Relaxed structures: Zn0.3125Cd0.6875Te/MgTe on Zn0.375Cd0.625Te(001)

Each layer is strained to the substrate's lattice, and an alloy is one quasirandom cell.

Bulk MgTe, strained in its (001) plane (MgTe), relaxed in r2SCAN+rVV10:
{"group": "I-4m2", "cell": {"a": 4.499, "c": 6.56}, "sites": [["Mg", "2d", 0, 0.5, 0.75], ["Te", "2b", 0, 0, 0.5]]}

A superlattice of the two layers (15 Cd, 24 Mg, 48 Te and 9 Zn atoms), relaxed in r2SCAN:
96
Lattice="8.9972 0 0 0 8.9972 0 0 0 38.9584" pbc="T T T"
Zn 4.523 0.032 0.725
Zn 8.97 0.021 0.725
Cd 4.53 4.49 0.705
Zn 8.967 4.475 0.727
Te 2.25 0.004 2.13
Te 6.745 0.092 2.243
Te 2.15 4.502 2.213
Te 6.844 4.414 2.327
Zn 6.76 2.234 3.848
Cd 2.235 2.228 3.863
Cd 2.232 6.778 3.861
Cd 6.762 6.777 3.897
Te 8.894 2.238 5.439
Te 4.598 2.251 5.412
Te 4.476 6.748 5.557
Te 0.021 6.75 5.588
Cd 0.016 0.049 7.2
Cd 4.477 0.051 7.19
Cd 0.016 4.442 7.208
Cd 4.48 4.448 7.198
Te 6.75 0.003 8.845
Te 2.239 0.118 8.927
Te 6.744 4.497 8.872
Te 2.249 4.387 8.953
Zn 2.231 2.239 10.527
Cd 6.775 2.236 10.541
Cd 2.222 6.764 10.522
Cd 6.777 6.763 10.536
Te 4.399 2.159 12.063
Te 0.104 2.253 12.146
Te 4.505 6.855 12.186
Te 8.991 6.745 12.275
Zn 0.005 0.044 13.666
Zn 4.498 0.052 13.669
Zn 0.007 4.454 13.675
Cd 4.507 4.465 13.685
Te 2.251 0.014 15.117
Te 6.752 0.125 15.147
Te 6.859 4.387 15.249
Te 2.148 4.493 15.219
Zn 6.772 2.227 16.802
Cd 2.231 6.785 16.839
Cd 6.772 6.785 16.767
Cd 2.234 2.219 16.873
Te 4.624 2.243 18.393
Te 8.878 2.222 18.441
Te 4.521 6.752 18.482
Te 8.979 6.765 18.532
Mg 4.528 0.022 20.083
Mg 8.973 0.02 20.132
Mg 4.527 4.473 20.072
Mg 8.973 4.47 20.091
Te 2.265 0.016 21.717
Te 2.257 4.475 21.699
Te 6.736 0.001 21.776
Te 6.744 4.489 21.757
Mg 2.254 6.74 23.344
Mg 2.254 2.25 23.38
Mg 6.745 2.25 23.406
Mg 6.745 6.739 23.395
Te 0.009 2.246 25.029
Te 4.492 2.247 25.036
Te 0.015 6.744 25.012
Te 4.485 6.743 25.018
Mg 0.005 4.499 26.666
Mg 4.495 4.499 26.669
Mg 0.004 8.989 26.667
Mg 4.495 8.989 26.669
Te 2.25 4.496 28.311
Te 6.748 4.496 28.305
Te 2.25 8.993 28.315
Te 6.748 8.993 28.309
Mg 2.253 2.249 29.955
Mg 6.744 2.249 29.954
Mg 2.253 6.742 29.953
Mg 6.744 6.742 29.952
Te 0.001 2.259 31.59
Te 4.497 2.252 31.606
Te 0.001 6.733 31.585
Te 4.497 6.741 31.601
Mg 0.004 4.5 33.25
Mg 0.005 8.991 33.206
Mg 4.492 8.992 33.242
Mg 4.492 4.5 33.259
Te 6.767 8.99 34.846
Te 2.244 4.512 34.915
Te 6.751 4.504 34.892
Te 2.228 8.982 34.871
Mg 2.219 2.23 36.513
Mg 6.773 2.228 36.495
Mg 6.773 6.768 36.52
Mg 2.216 6.768 36.567
Te 4.505 2.144 38.086
Te 4.52 6.868 38.132
Te 8.985 2.249 38.191
Te 8.965 6.747 38.239
